Relaxed structures from a DFT study of an O vacancy near the interface of amorphous Al2O3 on ZnO(11-20)

They can include metastable forms and reference structures, such as a clean host or a free molecule. Learned potentials proposed many of the starting structures, and made any amorphous part.

A reaction's end (Al50HO138Zn64, charge +1), relaxed in r2SCAN:
253
Lattice="11.2082 0 0 0 10.4233 0 0 0 24.4161" pbc="T T T"
Zn 7.513 2.706 0.272
O 3.915 7.165 0.531
O 9.657 1.747 0.612
Zn 3.814 5.167 0.638
O 7.553 10.046 0.605
Zn 9.541 10.212 0.613
O 7.533 4.633 0.67
Zn 1.871 2.633 0.833
O 1.86 4.626 0.778
O 9.452 7.275 0.837
Zn 1.97 7.917 0.782
Zn 7.623 7.943 0.846
O 1.981 9.822 0.787
O 3.781 2.077 0.872
Zn 3.727 0.071 0.959
Zn 9.293 5.25 0.953
O 6.726 2.095 2.183
Zn 6.634 5.212 2.245
Zn 6.724 0.139 2.314
Zn 10.343 2.529 2.275
O 4.728 4.654 2.294
Zn 4.816 7.809 2.266
O 4.877 9.799 2.341
O 10.378 9.772 2.346
Zn 1.027 10.401 2.349
O 1.031 1.964 2.407
Zn 4.885 2.692 2.414
O 10.402 4.525 2.371
O 1.112 7.188 2.437
O 6.67 7.206 2.368
Zn 10.467 7.817 2.43
Zn 1.026 5.238 2.489
O 9.47 1.965 3.939
Zn 7.614 2.628 3.856
O 7.581 4.599 3.905
O 3.903 7.208 3.91
O 7.613 9.796 3.898
O 3.906 1.969 3.953
Zn 2.029 2.573 3.994
O 2.023 4.552 4.011
Zn 3.869 5.233 3.962
Zn 9.453 5.173 3.999
O 9.48 7.152 3.995
Zn 2.042 7.842 4.029
Zn 7.618 7.812 3.972
O 2.031 9.81 3.972
Zn 3.904 10.409 3.962
Zn 9.478 10.412 3.964
O 6.714 1.96 5.505
Zn 10.434 2.567 5.545
Zn 6.69 5.194 5.537
Zn 4.839 7.796 5.547
Zn 6.713 10.404 5.541
O 1.095 1.95 5.609
Zn 4.849 2.591 5.565
O 10.433 4.543 5.581
O 4.82 4.569 5.555
Zn 1.087 5.178 5.628
O 1.101 7.156 5.62
O 6.7 7.169 5.592
Zn 10.439 7.781 5.59
O 4.85 9.769 5.553
O 10.434 9.759 5.565
Zn 1.089 10.398 5.587
Zn 7.662 2.552 7.123
O 7.645 4.529 7.13
O 7.658 9.746 7.144
O 3.92 1.939 7.173
O 9.527 1.92 7.181
Zn 2.052 2.563 7.212
O 2.04 4.538 7.226
Zn 3.9 5.174 7.184
Zn 9.512 5.151 7.21
O 3.914 7.15 7.17
O 9.513 7.129 7.203
Zn 2.048 7.774 7.229
Zn 7.651 7.772 7.199
O 2.048 9.75 7.182
Zn 3.912 10.384 7.159
Zn 9.521 10.366 7.201
Zn 6.71 5.154 8.731
O 4.878 9.739 8.747
O 6.761 1.905 8.766
Zn 10.477 2.518 8.783
Zn 4.902 2.556 8.757
O 4.845 4.533 8.798
O 10.463 4.493 8.811
O 6.73 7.128 8.839
Zn 10.479 7.747 8.788
Zn 4.865 7.767 8.775
O 10.47 9.724 8.814
Zn 6.748 10.347 8.779
Zn 1.117 10.377 8.791
O 1.148 1.931 8.858
Zn 1.117 5.129 8.857
O 1.132 7.111 8.857
Zn 7.726 2.519 10.348
O 7.666 4.496 10.302
Zn 3.919 10.378 10.328
O 9.587 1.833 10.43
O 3.995 1.936 10.381
Zn 3.922 5.137 10.418
Zn 9.54 5.081 10.442
O 3.959 7.113 10.4
O 9.564 7.072 10.394
Zn 2.095 7.738 10.437
Zn 7.696 7.7 10.439
O 2.072 9.704 10.357
O 7.711 9.667 10.356
Zn 2.133 2.549 10.451
O 2.046 4.535 10.491
Zn 9.577 10.265 10.481
Zn 10.681 2.387 11.94
O 4.927 9.738 11.893
O 6.79 1.813 12.007
Zn 4.896 2.499 12.038
O 10.522 4.348 12.033
Zn 6.81 5.102 11.973
Zn 10.472 7.585 12.049
Zn 4.867 7.748 12.028
Zn 6.815 10.213 12.034
O 1.333 1.781 12.122
O 4.91 4.517 12.073
O 10.554 9.605 12.133
Zn 1.249 10.234 12.071
Zn 1.163 5.111 12.202
O 6.72 7.095 12.219
O 1.226 7.176 12.217
O 7.987 4.09 13.092
O 9.162 6.503 13.137
O 2.665 9.427 13.205
O 8.052 9.323 13.256
O 9.299 1.476 13.431
O 3.762 1.611 13.376
Al 7.753 2.403 13.391
O 2.484 4.189 13.398
O 3.76 6.785 13.373
Al 4.174 10.318 13.478
Al 9.627 4.835 13.568
Al 4.037 5.037 13.588
Al 7.824 7.578 13.577
Al 2.304 7.767 13.57
Al 2.204 2.399 13.728
Al 9.686 9.947 13.745
O 0.587 2.9 14.301
O 0.203 5.573 14.27
O 5.536 9.942 14.445
O 11.067 0.279 14.656
O 9.99 8.352 14.651
O 6.866 1.904 14.831
Al 10.418 1.996 14.785
O 4.955 4.189 14.843
O 9.511 3.735 15.004
Al 11.129 7.077 15.106
O 1.366 8.118 15.086
Al 1.319 4.394 15.208
Al 6.818 0.147 15.386
O 7.521 7.367 15.354
O 2.393 0.38 15.735
O 2.763 5.559 15.662
Al 0.992 9.835 15.7
O 2.493 3.003 15.78
O 8.579 10.1 15.793
Al 6.127 3.149 15.906
Al 8.961 8.14 16.131
Al 3.786 4.146 16.242
O 4.889 7.673 16.269
O 6.837 4.837 16.421
O 10.177 1.948 16.561
Al 6.328 6.587 16.581
O 10.278 6.831 16.611
Al 10.005 3.717 16.683
O 0.349 4.521 16.75
Al 3.143 1.504 16.868
O 4.639 2.653 16.899
Al 3.428 6.734 16.957
Al 9.595 0.403 17.109
O 6.308 10.358 17.054
O 7.225 2.52 17.32
O 11.05 9.738 17.26
O 4.482 5.335 17.493
Al 4.994 9.084 17.608
O 1.721 6.864 17.735
O 3.909 0.046 17.852
Al 7.407 4.167 17.925
Al 0.172 5.978 17.927
O 8.647 8.404 17.893
O 9.142 4.377 18.097
Al 6.999 1.052 18.27
H 9.383 7.856 18.313
O 3.906 7.846 18.434
O 2.148 1.62 18.47
O 8.71 0.652 18.617
Al 7.197 7.803 18.858
Al 11.169 9.078 18.948
O 2.755 4.162 18.957
Al 4.486 4.483 19.057
O 10.595 7.361 19.14
Al 2.853 0.164 19.225
Al 1.307 3.067 19.161
O 6.239 4.077 19.242
Al 2.396 7.637 19.177
O 6.073 9.157 19.19
O 0.309 4.746 19.282
O 10.859 2.359 19.395
O 1.674 9.242 19.352
Al 9.948 3.938 19.708
O 6.298 1.425 19.954
Al 9.675 1.253 20.134
O 8.61 2.758 20.259
O 10.395 9.956 20.251
O 7.974 7.569 20.445
O 2.144 6.618 20.505
Al 5.697 10.246 20.52
Al 6.945 3.081 20.578
Al 2.383 4.801 20.749
Al 9.689 6.946 20.711
O 3.898 10.329 20.704
O 4.223 4.722 20.814
O 1.714 3.08 20.933
O 9.47 5.189 20.902
O 6.874 4.376 21.815
O 11.003 7.608 21.772
O 6.653 9.627 21.869
O 10.116 1.187 22.004
Al 10.873 9.953 22.013
O 1.364 0.185 22.071
Al 7.064 7.757 22.124
Al 5.292 5.07 22.153
O 5.424 6.831 22.165
Al 1.579 7.09 22.168
Al 1.633 1.988 22.256
O 1.868 5.279 22.422
Al 3.114 10.118 22.381
Al 8.657 4.92 22.518
O 2.907 8.275 22.544
O 8.519 6.809 22.722
O 3.286 1.59 22.752
O 8.75 3.272 23.101
Al 10.104 2.279 23.405
Al 4.555 7.916 23.43
O 0.656 2.795 23.537
O 4.626 4.161 23.535
O 10.167 9.222 23.47
O 6.119 1.561 23.626
O 10.284 5.294 23.598
Al 10.221 7.362 23.565
O 4.509 9.801 23.588
Al 6.356 10.145 23.629
Al 4.553 2.387 23.702
Al 0.831 5.058 23.796
O 6.379 8.218 23.827
O 0.848 6.979 23.931

A reaction's end (Al50HO138Zn64, charge +1), relaxed in r2SCAN:
253
Lattice="11.2082 0 0 0 10.4233 0 0 0 24.4161" pbc="T T T"
Zn 7.533 2.706 0.258
O 3.929 7.165 0.517
O 9.656 1.751 0.587
Zn 3.817 5.166 0.628
O 7.552 10.052 0.604
Zn 9.543 10.214 0.602
O 7.545 4.625 0.68
Zn 1.861 2.631 0.804
O 1.856 4.629 0.757
O 9.455 7.29 0.829
Zn 1.98 7.918 0.775
Zn 7.619 7.942 0.83
O 1.988 9.821 0.799
Zn 3.733 0.077 0.945
O 3.78 2.084 0.854
Zn 9.299 5.263 0.949
O 6.722 2.092 2.184
Zn 6.635 5.206 2.246
Zn 6.722 0.137 2.314
Zn 10.338 2.526 2.26
O 4.726 4.652 2.289
Zn 4.817 7.807 2.259
O 4.872 9.798 2.338
O 10.376 9.778 2.345
O 1.03 1.97 2.394
Zn 4.88 2.687 2.405
O 10.402 4.524 2.368
O 1.114 7.185 2.43
O 6.672 7.203 2.359
Zn 10.469 7.822 2.425
Zn 1.027 10.404 2.352
Zn 1.03 5.232 2.478
O 3.899 1.965 3.948
O 9.47 1.963 3.932
Zn 7.61 2.624 3.853
O 7.58 4.596 3.912
O 3.901 7.204 3.906
O 7.608 9.79 3.902
Zn 2.021 2.569 3.99
O 2.02 4.549 4.008
Zn 3.869 5.228 3.959
Zn 9.454 5.168 3.996
O 9.48 7.149 3.989
Zn 2.039 7.837 4.025
Zn 7.615 7.805 3.968
O 2.021 9.807 3.983
Zn 3.898 10.404 3.957
Zn 9.473 10.409 3.966
O 6.707 1.952 5.505
Zn 10.427 2.559 5.545
Zn 6.688 5.185 5.545
Zn 4.834 7.787 5.546
Zn 6.705 10.394 5.544
O 1.091 1.946 5.614
Zn 4.84 2.581 5.563
O 10.431 4.537 5.584
O 4.817 4.561 5.559
Zn 1.086 5.171 5.627
O 1.097 7.151 5.622
O 6.696 7.162 5.593
Zn 10.433 7.777 5.586
O 4.838 9.762 5.555
O 10.422 9.757 5.577
Zn 1.079 10.392 5.598
Zn 7.653 2.542 7.121
O 7.642 4.521 7.145
O 3.908 1.93 7.174
O 9.521 1.913 7.186
Zn 2.039 2.553 7.227
O 2.036 4.53 7.232
Zn 9.512 5.14 7.214
Zn 3.899 5.162 7.189
O 3.908 7.138 7.173
O 9.507 7.12 7.2
Zn 2.04 7.764 7.232
Zn 7.643 7.76 7.204
O 2.027 9.743 7.205
O 7.642 9.735 7.153
Zn 3.895 10.375 7.157
Zn 9.506 10.357 7.218
O 6.739 1.888 8.758
Zn 4.878 2.54 8.765
Zn 10.472 2.504 8.793
O 4.847 4.519 8.809
O 10.462 4.482 8.821
Zn 6.716 5.138 8.752
O 6.722 7.113 8.849
Zn 10.471 7.743 8.781
Zn 4.856 7.751 8.78
O 4.85 9.723 8.752
O 10.442 9.718 8.845
Zn 6.724 10.328 8.788
Zn 1.091 10.367 8.816
O 1.144 1.924 8.884
Zn 1.119 5.118 8.865
O 1.126 7.103 8.869
Zn 7.723 2.483 10.324
O 7.668 4.464 10.332
Zn 3.878 10.36 10.325
O 9.582 1.818 10.438
O 3.973 1.919 10.392
Zn 3.929 5.119 10.428
Zn 9.539 5.075 10.448
O 3.943 7.096 10.407
O 9.549 7.06 10.378
Zn 2.086 7.751 10.442
O 2.019 9.716 10.411
O 7.68 9.665 10.373
Zn 2.103 2.513 10.507
O 2.059 4.507 10.493
Zn 7.684 7.697 10.451
Zn 9.555 10.242 10.534
O 4.895 9.715 11.877
O 6.798 1.814 12.006
Zn 10.626 2.395 11.977
Zn 4.88 2.471 12.047
O 10.553 4.372 12.048
Zn 6.816 5.049 12.001
Zn 10.476 7.601 12.012
Zn 4.859 7.724 12.031
O 4.902 4.486 12.107
Zn 1.183 10.237 12.15
Zn 6.785 10.188 12.071
O 1.284 1.798 12.213
Zn 1.196 5.107 12.179
O 6.7 7.03 12.221
O 1.223 7.157 12.224
O 10.498 9.578 12.204
O 9.207 6.538 13.12
O 8.063 4.119 13.164
O 8.049 9.216 13.201
O 2.654 9.412 13.22
O 3.723 1.618 13.378
O 9.345 1.608 13.447
Al 7.758 2.427 13.37
O 3.75 6.763 13.389
O 2.439 4.191 13.45
Al 4.151 10.327 13.459
Al 9.711 4.908 13.577
Al 4.022 5.017 13.611
Al 7.806 7.511 13.573
Al 2.299 7.751 13.569
Al 2.166 2.401 13.817
Al 9.596 9.809 13.898
O 0.208 5.565 14.331
O 0.455 2.937 14.416
O 5.58 10.012 14.358
O 11.156 0.128 14.558
Al 10.505 1.728 14.806
O 6.813 2.018 14.792
O 4.95 4.241 14.902
O 9.93 8.273 14.865
O 1.396 8.085 15.111
Al 11.169 7.058 15.198
Al 6.827 0.259 15.322
O 9.329 4.245 15.311
Al 1.326 4.396 15.262
O 7.522 7.203 15.33
H 8.399 4.508 15.511
O 8.602 10.396 15.473
O 2.411 0.401 15.694
O 2.516 2.985 15.724
O 2.758 5.558 15.729
Al 1.043 9.797 15.73
Al 6.095 3.171 15.944
Al 3.769 4.164 16.293
O 4.928 7.703 16.285
Al 8.956 7.729 16.301
O 6.92 4.821 16.446
O 10.093 1.874 16.501
Al 6.331 6.576 16.627
O 10.343 6.651 16.695
Al 10.117 3.602 16.82
Al 3.164 1.494 16.86
O 4.619 2.684 16.939
O 0.454 4.406 16.873
Al 3.471 6.764 16.987
O 6.337 10.402 16.977
Al 9.452 0.159 17.08
O 11.13 9.773 17.209
O 7.189 2.52 17.326
O 4.59 5.39 17.496
Al 5.052 9.111 17.597
O 8.767 8.808 17.668
O 3.94 0.056 17.828
O 1.78 6.859 17.752
Al 7.47 4.124 17.968
Al 0.245 5.955 18.031
O 9.201 4.329 18.159
Al 6.976 1.048 18.279
O 2.164 1.609 18.429
O 3.952 7.893 18.457
O 8.694 0.733 18.605
Al 7.503 8.078 18.751
O 2.803 4.16 18.866
Al 11.119 9.035 18.866
Al 1.351 3.053 19.125
Al 4.527 4.498 19.059
O 6.192 9.284 19.129
Al 2.854 0.151 19.197
O 10.709 7.313 19.152
Al 2.421 7.683 19.184
O 10.882 2.382 19.347
O 6.284 4.112 19.262
O 1.655 9.259 19.305
O 0.402 4.746 19.401
Al 9.994 3.944 19.776
O 6.292 1.472 19.97
Al 9.697 1.254 20.084
O 10.396 9.951 20.194
O 8.646 2.774 20.296
O 8.076 7.685 20.399
O 2.19 6.647 20.5
Al 5.713 10.28 20.513
Al 6.977 3.095 20.604
Al 2.343 4.818 20.697
Al 9.75 6.981 20.65
O 3.912 10.314 20.672
O 4.205 4.733 20.796
O 1.783 3.049 20.886
O 9.485 5.231 20.906
O 6.878 4.394 21.828
O 11.019 7.658 21.767
O 6.658 9.646 21.855
O 1.379 0.171 22.037
O 10.144 1.181 21.962
Al 10.881 9.926 21.964
Al 5.285 5.088 22.131
O 5.441 6.849 22.134
Al 7.086 7.785 22.086
Al 1.648 1.975 22.223
Al 1.589 7.104 22.153
O 1.818 5.279 22.375
Al 3.127 10.116 22.36
Al 8.664 4.951 22.517
O 2.922 8.279 22.54
O 3.3 1.58 22.734
O 8.505 6.827 22.717
O 8.777 3.291 23.084
Al 10.113 2.266 23.371
Al 4.572 7.922 23.415
O 0.666 2.775 23.505
O 4.618 4.172 23.514
O 10.162 9.242 23.452
O 6.128 1.573 23.617
O 10.282 5.323 23.595
Al 10.218 7.385 23.551
O 4.517 9.808 23.579
Al 6.362 10.154 23.623
Al 4.556 2.395 23.685
Al 0.827 5.085 23.782
O 6.389 8.231 23.806
O 0.858 6.993 23.918

A reaction's end (Al50HO138Zn64, charge +1), relaxed in r2SCAN:
253
Lattice="11.2082 0 0 0 10.4233 0 0 0 24.4161" pbc="T T T"
Zn 7.542 2.728 0.269
O 3.937 7.197 0.517
O 9.632 1.785 0.574
Zn 3.816 5.2 0.633
O 7.552 10.096 0.627
Zn 9.542 10.242 0.608
O 7.547 4.642 0.672
O 1.852 4.65 0.746
Zn 1.861 2.659 0.803
O 9.452 7.306 0.833
Zn 1.982 7.943 0.773
O 1.991 9.851 0.775
O 3.78 2.126 0.868
Zn 9.297 5.284 0.943
Zn 7.624 7.985 0.853
Zn 3.729 0.119 0.973
O 6.722 2.118 2.194
Zn 6.64 5.224 2.245
Zn 6.721 0.167 2.344
Zn 10.333 2.545 2.258
O 4.728 4.681 2.286
Zn 4.82 7.829 2.273
O 4.874 9.819 2.343
O 10.377 9.796 2.341
Zn 1.029 10.418 2.344
O 1.023 1.984 2.378
Zn 4.884 2.718 2.42
O 10.401 4.544 2.356
O 1.117 7.207 2.421
O 6.675 7.223 2.361
Zn 10.47 7.839 2.432
Zn 1.028 5.255 2.473
O 3.896 1.979 3.946
O 9.472 1.974 3.926
Zn 7.614 2.641 3.866
O 7.583 4.613 3.907
O 3.901 7.218 3.908
O 7.613 9.799 3.909
Zn 2.017 2.581 3.98
O 2.017 4.562 3.996
Zn 3.867 5.243 3.963
Zn 9.458 5.18 3.999
O 9.485 7.161 3.992
Zn 2.037 7.848 4.029
Zn 7.618 7.814 3.98
O 2.021 9.819 3.969
Zn 3.896 10.419 3.97
Zn 9.478 10.419 3.974
O 6.709 1.957 5.505
Zn 10.427 2.563 5.548
Zn 6.689 5.19 5.548
O 1.09 1.948 5.595
Zn 4.843 2.587 5.565
O 10.43 4.541 5.583
O 4.817 4.567 5.551
Zn 1.085 5.175 5.627
O 1.098 7.154 5.617
O 6.698 7.167 5.596
Zn 4.835 7.793 5.556
Zn 10.433 7.778 5.603
O 4.842 9.767 5.553
O 10.424 9.758 5.577
Zn 1.08 10.395 5.595
Zn 6.709 10.399 5.557
Zn 7.658 2.538 7.129
O 7.643 4.516 7.137
O 3.911 1.927 7.165
O 9.524 1.906 7.179
Zn 2.042 2.55 7.211
O 2.035 4.527 7.225
Zn 9.513 5.133 7.227
Zn 3.898 5.16 7.189
O 3.908 7.136 7.173
O 9.51 7.114 7.212
Zn 2.038 7.76 7.239
Zn 7.646 7.756 7.215
O 2.03 9.738 7.192
O 7.649 9.73 7.155
Zn 9.513 10.349 7.23
Zn 3.897 10.372 7.162
O 4.859 9.713 8.743
O 6.747 1.877 8.758
Zn 4.89 2.532 8.757
Zn 10.471 2.492 8.795
O 4.847 4.511 8.798
O 10.458 4.471 8.83
Zn 6.718 5.127 8.752
Zn 4.859 7.741 8.786
Zn 10.465 7.719 8.813
O 10.446 9.695 8.849
Zn 1.092 10.35 8.811
Zn 6.734 10.318 8.798
O 1.144 1.907 8.851
Zn 1.113 5.107 8.867
O 1.126 7.09 8.866
O 6.726 7.103 8.853
Zn 7.73 2.463 10.336
O 7.674 4.444 10.315
Zn 3.883 10.346 10.318
O 9.588 1.791 10.425
O 3.98 1.906 10.374
Zn 3.917 5.103 10.418
O 9.554 7.029 10.417
O 3.949 7.08 10.408
O 7.691 9.645 10.372
O 2.032 9.684 10.389
Zn 2.111 2.513 10.458
O 2.044 4.503 10.498
Zn 9.549 5.036 10.486
Zn 2.085 7.718 10.452
Zn 7.691 7.679 10.46
Zn 9.566 10.218 10.551
O 4.903 9.691 11.861
O 6.799 1.79 12.005
Zn 10.631 2.333 11.987
Zn 4.901 2.453 12.025
Zn 6.814 5.041 11.981
Zn 4.877 7.704 12.03
O 1.308 1.767 12.132
O 10.536 4.309 12.081
O 4.906 4.473 12.079
Zn 10.464 7.572 12.063
Zn 1.191 10.209 12.122
Zn 6.798 10.166 12.079
Zn 1.165 5.07 12.215
O 6.726 7.019 12.229
O 1.22 7.127 12.229
O 10.521 9.557 12.218
O 8.013 4.104 13.145
O 9.238 6.476 13.211
O 8.072 9.2 13.2
O 2.653 9.397 13.212
O 9.319 1.519 13.402
O 3.744 1.587 13.359
Al 7.762 2.412 13.379
O 2.476 4.16 13.427
O 3.757 6.756 13.391
Al 4.159 10.294 13.442
Al 9.672 4.787 13.643
Al 4.034 5.006 13.579
Al 7.839 7.495 13.585
Al 2.293 7.735 13.569
Al 2.182 2.37 13.711
Al 9.597 9.889 13.903
O 5.584 9.963 14.337
O 0.598 2.819 14.401
O 0.226 5.512 14.353
O 11.096 0.226 14.63
O 6.781 1.986 14.777
Al 10.387 1.911 14.851
O 4.968 4.267 14.887
O 9.904 8.298 14.88
O 9.552 3.682 15.096
Al 11.133 7.04 15.144
O 1.354 8.089 15.083
Al 6.81 0.239 15.302
Al 1.333 4.325 15.276
O 7.49 7.19 15.338
O 8.572 0 15.479
O 2.754 5.545 15.739
Al 1.023 9.832 15.704
O 2.467 0.326 15.76
O 2.561 2.977 15.793
Al 6.142 3.177 15.912
Al 3.8 4.164 16.282
O 4.922 7.706 16.286
Al 8.935 7.687 16.283
O 6.904 4.769 16.434
Al 6.24 6.457 16.498
O 10.123 1.803 16.656
O 10.316 6.601 16.66
Al 10.085 3.58 16.77
Al 3.175 1.513 16.858
O 4.681 2.694 16.949
O 0.45 4.371 16.893
Al 9.478 0.143 17.038
Al 3.459 6.768 16.962
O 6.321 10.362 16.955
O 11.153 9.756 17.224
O 7.238 2.464 17.349
O 4.61 5.417 17.467
O 8.784 8.812 17.595
Al 5.065 9.117 17.605
O 1.802 6.892 17.764
O 4.006 0.107 17.906
Al 7.489 4.1 17.927
H 7.028 6.933 17.876
Al 0.259 5.952 17.995
O 9.206 4.345 18.121
Al 6.797 1.058 18.292
O 2.169 1.638 18.438
O 4.019 7.899 18.485
O 8.509 0.478 18.784
O 2.818 4.204 18.875
Al 0.023 9.052 18.858
Al 4.55 4.536 19.042
Al 1.345 3.09 19.105
O 10.741 7.349 19.122
Al 7.972 9.065 19.113
Al 2.872 0.207 19.225
O 6.312 4.174 19.23
Al 2.483 7.694 19.197
O 6.236 9.489 19.186
O 1.724 9.275 19.337
O 10.873 2.392 19.396
O 0.396 4.769 19.395
Al 9.982 3.978 19.743
O 6.201 1.589 20.009
Al 9.696 1.284 20.144
O 8.625 2.79 20.25
O 10.417 9.962 20.159
O 2.214 6.668 20.51
O 8.234 7.985 20.478
Al 6.968 3.171 20.587
Al 9.799 7.036 20.625
Al 5.654 10.412 20.599
Al 2.375 4.835 20.695
O 3.88 10.373 20.73
O 4.239 4.772 20.787
O 1.8 3.074 20.873
O 9.454 5.295 20.857
O 6.889 4.457 21.817
O 11.05 7.722 21.756
O 6.655 9.741 21.883
O 10.092 1.153 21.972
Al 10.882 9.905 21.967
O 1.355 0.209 22.055
Al 5.299 5.147 22.131
O 5.465 6.913 22.133
Al 7.11 7.871 22.122
Al 1.645 2.015 22.219
Al 1.607 7.125 22.16
O 1.828 5.297 22.371
Al 3.097 10.152 22.412
Al 8.661 4.993 22.493
O 2.924 8.311 22.556
O 8.493 6.853 22.711
O 3.28 1.62 22.77
O 8.784 3.326 23.038
Al 10.095 2.284 23.357
Al 4.581 7.966 23.424
O 0.64 2.815 23.482
O 4.623 4.221 23.507
O 10.149 9.25 23.461
O 6.121 1.621 23.635
O 10.278 5.362 23.569
Al 10.216 7.399 23.56
O 4.514 9.848 23.598
Al 4.551 2.445 23.699
Al 6.356 10.211 23.66
Al 0.823 5.094 23.767
O 6.401 8.289 23.817
O 0.859 7.011 23.911
